Relaxed structures from a DFT study of these cases:
- tetrakis(dimethylamido)zirconium adsorbed on a full inhibitor layer of acetylacetone (enol) (bound by Hacac → C5H7O2* + ½ H2; 2.7 per nm²) on bare W(110)
- the reaction Zr(NMe2)4 → C8H23N4Zr* + H* (by C-H scission; Zr(NMe2)4 = tetrakis(dimethylamido)zirconium) at a full inhibitor layer of acetylacetone (enol) (bound by Hacac → C5H7O2* + ½ H2; 2.7 per nm²) on bare W(110)
- the reaction Zr(NMe2)4 → Zr(NMe2)3* + NMe2* (Zr(NMe2)4 = tetrakis(dimethylamido)zirconium) at a full inhibitor layer of acetylacetone (enol) (bound by Hacac → C5H7O2* + ½ H2; 2.7 per nm²) on bare W(110)
- the reaction [C5H7O2]* + Zr(NMe2)4 → NMe2* + [C5H7O2]Zr(NMe2)3* (Zr(NMe2)4 = tetrakis(dimethylamido)zirconium) at a full inhibitor layer of acetylacetone (enol) (bound by Hacac → C5H7O2* + ½ H2; 2.7 per nm²) on bare W(110)
- tetrakis(dimethylamido)zirconium adsorbed on a full inhibitor layer of acetylacetone (enol) (bound by Hacac → C5H7O2* + ½ H2; 2.7 per nm²), less one molecule per cell, on bare W(110)
- the reaction Zr(NMe2)4 → C8H23N4Zr* + H* (by C-H scission; Zr(NMe2)4 = tetrakis(dimethylamido)zirconium) at a full inhibitor layer of acetylacetone (enol) (bound by Hacac → C5H7O2* + ½ H2; 2.7 per nm²), less one molecule per cell, on bare W(110)

They can include metastable forms and reference structures, such as a clean host or a free molecule. Learned potentials proposed many of the starting structures, and made any amorphous part.

A slab (C23H45N4O6W84Zr), relaxed in r2SCAN+rVV10 with the first 42 atoms held:
163
Lattice="12.9382 0 0 -5.9863 11.47 0 0 0 27.5" pbc="T T F"
W 3.862 0.273 6
W 11.586 0.819 6
W 6.373 1.365 6
W 1.159 1.912 6
W 8.883 2.458 6
W 3.669 3.004 6
W -1.545 3.55 6
W 6.179 4.096 6
W 0.965 4.643 6
W 8.69 5.189 6
W 3.476 5.735 6
W -1.738 6.281 6
W 5.986 6.827 6
W 0.772 7.374 6
W 8.497 7.92 6
W 3.283 8.466 6
W -1.931 9.012 6
W 5.793 9.558 6
W 0.579 10.104 6
W -4.635 10.651 6
W 3.09 11.197 6
W 0 0 8.235
W 7.724 0.546 8.235
W 2.51 1.092 8.235
W 10.235 1.639 8.235
W 5.021 2.185 8.235
W -0.193 2.731 8.235
W 7.531 3.277 8.235
W 2.317 3.823 8.235
W 10.042 4.37 8.235
W 4.828 4.916 8.235
W -0.386 5.462 8.235
W 7.338 6.008 8.235
W 2.124 6.554 8.235
W -3.09 7.101 8.235
W 4.635 7.647 8.235
W -0.579 8.193 8.235
W 7.145 8.739 8.235
W 1.931 9.285 8.235
W -3.283 9.832 8.235
W 4.441 10.378 8.235
W -0.772 10.924 8.235
W 3.647 2.996 10.44
W 8.665 5.199 10.44
W 5.782 9.572 10.45
W 3.84 0.272 10.455
W 11.589 0.83 10.454
W 6.373 1.349 10.502
W 1.145 1.883 10.494
W 8.858 2.466 10.465
W -1.536 3.539 10.506
W 6.16 4.077 10.476
W 0.969 4.655 10.491
W 3.469 5.733 10.469
W -1.748 6.261 10.477
W 5.987 6.83 10.46
W 0.774 7.367 10.482
W 8.505 7.927 10.505
W 3.266 8.437 10.471
W -1.918 8.987 10.452
W 0.604 10.105 10.485
W -4.645 10.626 10.525
W 3.099 11.193 10.457
W 2.553 1.086 12.627
W 2.371 3.791 12.593
W 4.852 4.91 12.58
W 7.313 5.971 12.603
W 4.625 7.631 12.6
W -0.566 8.129 12.598
W 4.435 10.314 12.551
W -0.81 10.861 12.62
W 7.838 0.542 12.729
W 10.197 1.596 12.661
W 4.986 2.131 12.722
W -0.124 2.789 12.708
W 7.539 3.279 12.653
W 9.962 4.381 12.658
W -0.343 5.469 12.663
W -3.124 7.097 12.685
W 7.034 8.722 12.726
W 1.911 9.246 12.695
W -3.165 9.797 12.701
W 2.121 6.529 12.837
W 6.917 11.405 12.821
O 12.016 1.521 14.141
O 7.339 1.955 14.267
O -0.583 4.203 14.322
O -3.549 8.484 14.314
O 1.371 10.662 14.272
O -3.497 11.21 14.252
C -1.971 4.308 14.641
C 5.382 0.578 14.712
C 10.724 1.676 14.725
C 5.962 1.93 14.683
C 10.238 3.043 14.704
C 8.012 8.554 14.683
C -0.004 10.724 14.652
C -4.84 11.221 14.713
C 7.448 9.908 14.794
H 2.931 4.129 14.931
H 4.178 7.486 15.032
H 4.425 0.545 15.227
H 9.288 3.119 15.227
H 4.58 5.743 15.153
N 2.482 6.213 15.169
H 1.2 4.528 15.301
H 7.867 6.547 15.443
H -0.063 8.704 15.361
H 6.563 9.92 15.424
C 2.238 4.795 15.497
H -1.809 6.257 15.525
C 3.88 6.525 15.482
H 4.661 11.188 15.555
H 1.304 1.677 15.655
H 6.092 3.8 15.716
C -0.406 9.702 15.672
C 10.387 0.744 15.834
C -2.179 5.26 15.782
C 7.668 7.573 15.773
H -1.493 9.668 15.76
C 1.054 0.645 15.921
C 5.758 2.775 15.908
H 9.309 0.779 15.995
H 9.699 5.336 16.024
H 6.61 7.647 16.028
H 2.996 9.111 15.985
H 4.697 2.796 16.164
H 0.057 0.635 16.355
H 2.465 4.535 16.558
H 4.094 6.633 16.581
H 1.765 0.293 16.678
H -1.633 4.906 16.664
H 8.267 7.772 16.673
H 0.029 9.918 16.656
H 2.223 10.492 16.724
H 10.889 1.003 16.776
H 6.313 2.375 16.768
C 2.793 9.584 16.956
Zr 1.93 6.752 17.302
H 3.755 9.89 17.394
H 4.395 4.577 17.557
H -0.818 8.117 17.7
N 2.056 8.708 17.842
H -1.945 6.773 17.922
N 0.106 6.277 18.137
C -0.999 7.207 18.273
H -1.056 4.573 18.624
C 4.181 4.832 18.594
N 3.078 5.762 18.702
H 0.694 4.379 18.83
H 1.054 10.273 18.829
C -0.132 5.085 18.929
H 5.103 5.25 19.026
H 3.969 3.895 19.131
C 1.661 9.383 19.055
H -1.148 7.493 19.327
H 2.531 9.724 19.635
H 1.063 8.726 19.688
H -0.244 5.33 19.997
C 2.857 6.118 20.092
H 1.986 6.767 20.197
H 3.724 6.642 20.52
H 2.677 5.222 20.704

A slab (C15H21O6W84), relaxed in r2SCAN+rVV10 with the first 42 atoms held:
126
Lattice="12.9382 0 0 -5.9863 11.47 0 0 0 25" pbc="T T F"
W 3.862 0.273 6
W 11.586 0.819 6
W 6.373 1.365 6
W 1.159 1.912 6
W 8.883 2.458 6
W 3.669 3.004 6
W -1.545 3.55 6
W 6.179 4.096 6
W 0.965 4.643 6
W 8.69 5.189 6
W 3.476 5.735 6
W -1.738 6.281 6
W 5.986 6.827 6
W 0.772 7.374 6
W 8.497 7.92 6
W 3.283 8.466 6
W -1.931 9.012 6
W 5.793 9.558 6
W 0.579 10.104 6
W -4.635 10.651 6
W 3.09 11.197 6
W 0 0 8.235
W 7.724 0.546 8.235
W 2.51 1.092 8.235
W 10.235 1.639 8.235
W 5.021 2.185 8.235
W -0.193 2.731 8.235
W 7.531 3.277 8.235
W 2.317 3.823 8.235
W 10.042 4.37 8.235
W 4.828 4.916 8.235
W -0.386 5.462 8.235
W 7.338 6.008 8.235
W 2.124 6.554 8.235
W -3.09 7.101 8.235
W 4.635 7.647 8.235
W -0.579 8.193 8.235
W 7.145 8.739 8.235
W 1.931 9.285 8.235
W -3.283 9.832 8.235
W 4.441 10.378 8.235
W -0.772 10.924 8.235
W 11.59 0.829 10.448
W 3.648 2.996 10.444
W 8.668 5.197 10.444
W 3.843 0.272 10.463
W 6.373 1.35 10.506
W 1.145 1.878 10.497
W 8.862 2.469 10.461
W -1.537 3.537 10.516
W 6.161 4.08 10.482
W 0.959 4.631 10.476
W 3.474 5.729 10.461
W -1.749 6.257 10.48
W 5.987 6.827 10.469
W 0.775 7.367 10.469
W 8.504 7.925 10.51
W 3.279 8.453 10.452
W -1.919 8.988 10.453
W 5.782 9.568 10.451
W 0.603 10.109 10.485
W -4.643 10.625 10.526
W 3.096 11.196 10.459
W 4.427 10.309 12.545
W 2.551 1.097 12.63
W 7.545 3.289 12.641
W 2.363 3.804 12.6
W 4.828 4.933 12.625
W 7.297 5.97 12.618
W 2.113 6.528 12.621
W 4.597 7.627 12.624
W -0.568 8.128 12.588
W -0.808 10.857 12.643
W 7.835 0.55 12.723
W 10.202 1.598 12.663
W 4.977 2.141 12.738
W -0.114 2.788 12.734
W 9.964 4.381 12.677
W -0.327 5.465 12.676
W -3.128 7.093 12.689
W 7.016 8.721 12.72
W 1.919 9.247 12.703
W -3.158 9.801 12.708
W 6.906 11.401 12.824
O 11.984 1.501 14.137
O 7.303 1.959 14.237
O -3.514 11.209 14.245
O -0.618 4.185 14.305
O -3.563 8.481 14.304
O 1.363 10.672 14.254
C 5.376 0.576 14.739
C 10.691 1.646 14.735
C 5.936 1.934 14.698
C 10.217 3.019 14.732
C -1.992 4.283 14.682
C 8 8.547 14.676
C 0.001 10.727 14.685
C -4.855 11.213 14.714
C 7.435 9.899 14.791
H 9.263 3.096 15.245
H 4.421 0.534 15.257
H 7.89 6.54 15.427
H 0.005 8.712 15.414
H 6.551 9.906 15.421
H 4.631 11.139 15.538
H -1.778 6.217 15.589
H 1.29 1.667 15.664
H 6.099 3.817 15.696
C -0.33 9.706 15.732
C 10.351 0.69 15.828
C -2.161 5.225 15.843
C 7.651 7.558 15.754
C 1.034 0.636 15.922
C 5.757 2.802 15.911
H -1.408 9.667 15.893
H 9.272 0.71 15.987
H 6.585 7.596 15.976
H 9.723 5.318 16.102
H 4.7 2.854 16.177
H 0.035 0.625 16.349
H 1.737 0.279 16.683
H -1.616 4.85 16.718
H 8.219 7.769 16.67
H 0.167 9.945 16.681
H 10.847 0.94 16.774
H 6.317 2.406 16.768

A slab (C23H45N4O6W84Zr), relaxed in r2SCAN+rVV10 with the first 42 atoms held:
163
Lattice="12.9382 0 0 -5.9863 11.47 0 0 0 27.5" pbc="T T F"
W 3.862 0.273 6
W 11.586 0.819 6
W 6.373 1.365 6
W 1.159 1.912 6
W 8.883 2.458 6
W 3.669 3.004 6
W -1.545 3.55 6
W 6.179 4.096 6
W 0.965 4.643 6
W 8.69 5.189 6
W 3.476 5.735 6
W -1.738 6.281 6
W 5.986 6.827 6
W 0.772 7.374 6
W 8.497 7.92 6
W 3.283 8.466 6
W -1.931 9.012 6
W 5.793 9.558 6
W 0.579 10.104 6
W -4.635 10.651 6
W 3.09 11.197 6
W 0 0 8.235
W 7.724 0.546 8.235
W 2.51 1.092 8.235
W 10.235 1.639 8.235
W 5.021 2.185 8.235
W -0.193 2.731 8.235
W 7.531 3.277 8.235
W 2.317 3.823 8.235
W 10.042 4.37 8.235
W 4.828 4.916 8.235
W -0.386 5.462 8.235
W 7.338 6.008 8.235
W 2.124 6.554 8.235
W -3.09 7.101 8.235
W 4.635 7.647 8.235
W -0.579 8.193 8.235
W 7.145 8.739 8.235
W 1.931 9.285 8.235
W -3.283 9.832 8.235
W 4.441 10.378 8.235
W -0.772 10.924 8.235
W 3.648 2.992 10.44
W 8.665 5.201 10.44
W 5.783 9.574 10.449
W 3.842 0.272 10.457
W 11.593 0.831 10.454
W 6.373 1.347 10.501
W 1.15 1.893 10.502
W 8.857 2.461 10.461
W -1.541 3.533 10.499
W 6.161 4.076 10.473
W 0.965 4.644 10.495
W 3.461 5.723 10.477
W -1.753 6.26 10.472
W 5.987 6.836 10.454
W 0.773 7.358 10.477
W 8.508 7.929 10.505
W 3.265 8.434 10.472
W -1.917 8.989 10.452
W 0.603 10.102 10.488
W -4.643 10.632 10.529
W 3.1 11.191 10.457
W 2.547 1.094 12.635
W 7.544 3.278 12.642
W 4.881 4.932 12.561
W -0.381 5.481 12.636
W 7.324 5.974 12.595
W 4.637 7.636 12.594
W -0.56 8.129 12.588
W 4.43 10.313 12.555
W -0.802 10.856 12.629
W 7.831 0.542 12.719
W 10.192 1.587 12.657
W 4.995 2.11 12.72
W -0.143 2.791 12.73
W 2.308 3.829 12.683
W 9.959 4.366 12.663
W -3.122 7.095 12.687
W 7.038 8.72 12.726
W 1.912 9.258 12.687
W -3.157 9.798 12.703
W 6.909 11.408 12.819
W 2.118 6.495 12.887
H 4.074 3.577 13.628
O 11.995 1.499 14.148
O 7.361 1.964 14.272
O -0.646 4.191 14.311
O -3.552 8.483 14.31
O 1.406 10.681 14.286
O -3.499 11.21 14.251
C 10.693 1.627 14.725
C 5.986 1.936 14.682
C 10.201 2.989 14.716
C -2.03 4.265 14.658
C 8.012 8.554 14.688
C 0.033 10.745 14.666
C -4.844 11.222 14.709
C 5.414 0.59 14.75
C 2.134 5.098 14.806
C 7.446 9.907 14.791
H 4.584 5.773 15.042
N 2.571 6.501 14.988
H 4.404 7.557 14.996
H 9.243 3.055 15.225
H 2.835 4.364 15.218
H 1.105 4.913 15.165
H 4.461 0.555 15.273
H -0.004 8.724 15.341
H 7.867 6.549 15.449
C 3.976 6.618 15.395
H 6.559 9.917 15.419
H -1.906 6.208 15.549
H 4.64 11.118 15.515
H 1.299 1.677 15.643
H 6.131 3.845 15.637
C -0.342 9.713 15.684
C 10.35 0.666 15.811
C -2.256 5.203 15.803
C 7.675 7.576 15.78
H -1.426 9.677 15.804
C 1.047 0.647 15.916
C 5.769 2.837 15.866
H 2.993 9.02 15.888
H 9.268 0.679 15.954
H 9.617 5.261 16.032
H 4.702 2.902 16.091
H 6.622 7.655 16.051
H 0.049 0.639 16.348
H 4.111 6.678 16.491
H 1.758 0.299 16.676
H -1.716 4.859 16.693
H 8.285 7.772 16.673
H 0.126 9.914 16.657
H 10.834 0.908 16.767
H 6.291 2.465 16.758
C 2.964 9.213 16.962
Zr 1.672 6.303 17.069
H 2.447 10.173 17.096
H -0.931 7.889 17.177
H 3.997 9.351 17.322
H 1.447 3.557 17.366
H 3.104 2.958 17.486
N 2.28 8.159 17.681
H -2.123 6.812 17.902
C 2.365 3.612 17.97
C -1.113 7.23 18.025
N 2.833 4.978 18.089
N -0.109 6.19 18.111
H 4.88 4.538 18.368
C 4.057 5.093 18.844
H 2.124 3.172 18.949
H 4.354 6.14 18.924
H -1.123 7.845 18.938
H -1.393 4.773 19.017
C 1.998 8.564 19.048
H 1.374 9.469 19.075
C -0.431 5.281 19.191
H 0.337 4.519 19.315
H 1.478 7.773 19.592
H 2.927 8.793 19.591
H 3.942 4.695 19.863
H -0.525 5.821 20.146
